Relaxed structures from a DFT study of the 180° domain wall on (10-10) in wurtzite Ga0.685Sc0.315N

They can include metastable forms and reference structures, such as a clean host or a free molecule. Learned potentials proposed many of the starting structures, and made any amorphous part.

The alloy with the wall at one place (Ga74N108Sc34), relaxed in r2SCAN+rVV10:
216
Lattice="10.3757 0 0 0 9.8788 0 -0.0101 1.6409 25.7265" pbc="T T T"
N 2.844 2.543 0.93
N 8.047 2.487 0.93
N 2.666 8.843 0.923
N 8.095 8.934 0.868
Sc 10.207 8.912 0.924
Ga 4.816 2.426 1.008
Ga 10.034 2.439 0.987
N 8.121 5.6 0.964
Ga 4.727 8.937 1.018
Ga 10.094 5.635 1.054
N 2.798 5.697 1.137
Ga 4.751 5.67 1.053
N 5.304 0.73 1.843
Sc 7.435 0.731 1.824
N 0.209 0.819 1.869
Sc 2.297 0.78 1.86
N 0.275 4.019 1.936
N 5.467 4.043 1.93
Ga 2.217 4.07 1.93
Ga 7.432 4.06 1.875
N 5.351 7.316 1.926
Sc 7.462 7.29 1.911
Ga 2.204 7.271 2.021
N 0.247 7.195 2.06
N 2.882 4.137 3.748
N 8.06 4.136 3.737
Ga 4.817 4.092 3.806
Ga 10.009 4.073 3.807
Ga 4.802 7.25 3.823
N 2.771 0.63 3.859
Sc 4.868 0.673 3.858
N 7.921 0.659 3.879
Sc 10.046 0.698 3.86
Ga 10.018 7.233 3.921
N 2.843 7.309 3.881
N 8.084 7.272 3.917
N 0.242 2.474 4.737
N 5.502 8.797 4.718
Sc 2.343 2.425 4.785
N 5.274 2.483 4.831
Sc 7.411 2.466 4.79
N 0.273 5.628 4.83
Ga 2.233 5.655 4.757
N 5.469 5.661 4.768
Ga 7.431 5.674 4.783
Ga 2.207 8.913 4.81
Ga 7.439 8.857 4.797
N 0.256 8.824 4.868
N 2.911 5.539 6.588
N 2.849 9.026 6.638
Ga 4.768 2.423 6.733
Sc 10.157 2.445 6.746
N 8.107 2.513 6.711
Ga 4.853 5.596 6.651
N 8.032 5.618 6.658
Ga 9.992 5.667 6.695
N 7.992 8.815 6.678
Ga 9.968 8.845 6.711
Sc 4.928 8.914 6.677
N 2.763 2.349 6.823
Ga 2.178 0.665 7.645
N 5.481 0.822 7.561
Sc 7.554 0.763 7.617
Ga 2.256 4.038 7.649
N 5.458 4.018 7.631
Ga 7.419 4.046 7.647
Ga 7.42 7.196 7.627
Sc 2.26 7.281 7.57
N 0.182 0.581 7.66
N 0.315 4.188 7.729
N 5.45 7.158 7.679
N 0.182 7.269 7.662
N 2.745 0.672 9.508
Sc 4.839 0.734 9.521
Ga 10.033 0.704 9.542
N 2.918 3.948 9.458
Ga 4.856 4.03 9.498
N 8.039 4.023 9.507
Ga 9.998 4.064 9.532
N 8.048 7.179 9.477
Ga 9.993 7.246 9.534
Ga 4.854 7.28 9.54
N 2.897 7.388 9.513
N 8.07 0.816 9.609
N 0.276 2.387 10.335
Ga 2.227 2.36 10.343
Ga 7.409 5.61 10.44
Ga 2.192 8.934 10.449
Ga 7.431 2.433 10.473
N 5.492 2.464 10.451
N 0.217 5.656 10.522
Sc 2.299 5.662 10.466
N 5.427 5.65 10.454
N 0.188 8.915 10.508
N 5.478 8.876 10.478
Sc 7.549 8.926 10.519
N 2.867 2.402 12.181
Ga 4.843 2.412 12.264
N 7.972 2.386 12.349
Sc 10.046 2.364 12.35
N 8.056 5.559 12.284
Ga 4.853 5.686 12.329
N 2.872 8.857 12.269
Ga 4.833 8.905 12.315
N 2.912 5.735 12.417
Ga 10.007 5.655 12.387
Ga 10.045 8.954 12.441
N 8.096 9.042 12.516
N 5.452 4.023 13.168
N 5.443 7.307 13.239
N 5.385 10.626 13.241
Sc 2.298 4.026 13.342
Ga 7.423 4.001 13.255
N 0.232 7.295 13.343
Ga 2.221 7.32 13.266
Sc 7.511 7.251 13.35
Sc 2.386 10.591 13.272
Ga 7.391 10.673 13.303
N 0.215 4.083 13.388
N 0.317 10.537 13.362
N 2.879 7.372 15.082
Ga 4.827 7.36 15.078
N 8.1 10.77 15.129
Sc 4.985 3.945 15.185
N 7.981 4.036 15.192
Ga 4.866 10.624 15.175
Ga 10.043 10.651 15.207
N 2.942 3.921 15.296
Ga 9.993 4.044 15.259
N 8.133 7.179 15.319
Ga 10.072 7.271 15.278
N 2.93 10.733 15.268
N 5.371 5.77 16.037
N 5.42 8.964 15.961
N 0.264 2.39 16.137
Ga 7.474 2.397 16.139
N 0.312 5.645 16.146
Sc 7.551 9 16.096
N 5.511 2.234 16.219
Ga 2.276 2.389 16.202
Ga 7.4 5.635 16.155
Sc 2.43 5.674 16.18
N 0.168 8.992 16.183
Sc 2.318 9.015 16.16
Ga 0.316 2.376 18.115
N 7.529 2.455 18.091
Sc 5.349 5.61 18.112
N 7.443 5.566 18.092
Ga 0.384 5.656 18.094
Sc 5.273 9.031 18.064
N 7.369 9.004 18.126
N 2.299 2.382 18.175
Ga 5.541 2.352 18.18
Ga 0.383 8.989 18.155
N 2.422 5.651 18.282
N 2.439 8.988 18.259
N 10.075 4.039 18.923
N 10.176 7.312 18.933
Ga 8.122 4.026 19.003
Sc 8.079 7.298 18.989
N 4.889 3.875 19.149
Ga 2.952 3.953 19.133
N 4.882 7.321 19.08
Sc 8.077 10.641 19.1
N 10.177 10.611 19.079
Ga 2.931 10.691 19.146
Ga 2.93 7.315 19.17
N 4.893 10.731 19.193
Sc 0.28 4.005 20.947
N 7.558 4.002 20.936
N 2.354 3.977 20.985
Ga 5.557 3.951 20.984
Sc 0.302 7.337 20.975
N 2.411 7.324 21.045
Sc 5.501 7.338 21.008
N 7.627 7.332 21.048
Ga 0.363 10.648 20.994
N 2.315 10.673 20.997
Ga 5.52 10.685 21.043
N 7.468 10.65 21.095
N 4.905 5.549 21.856
Ga 2.967 5.605 21.875
Ga 8.123 5.633 21.921
Ga 2.954 9.039 21.877
Ga 8.134 9.029 21.947
N 4.877 9.091 21.903
N 10.094 9.067 21.921
N 10.06 2.319 21.951
Ga 2.977 2.394 21.951
N 4.935 2.396 22.011
Ga 8.112 2.379 21.964
N 10.077 5.666 22.024
N 2.356 5.556 23.725
Ga 0.4 9.045 23.739
N 2.342 9.091 23.71
Ga 0.36 2.398 23.788
N 2.303 2.4 23.81
N 7.508 2.402 23.839
Ga 0.405 5.602 23.828
N 7.535 5.587 23.76
N 7.563 9.042 23.799
Ga 5.546 2.38 23.893
Sc 5.456 5.625 23.856
Sc 5.471 9.028 23.889
N 10.156 10.634 24.595
Ga 2.932 4.003 24.706
Ga 8.14 4.03 24.699
N 10.132 4.013 24.735
Sc 8.26 7.299 24.664
Ga 2.885 10.65 24.688
Ga 8.187 10.646 24.655
N 4.901 3.924 24.81
N 0.058 7.34 24.783
Sc 2.67 7.334 24.792
N 4.844 7.323 24.846
N 4.845 10.725 24.827
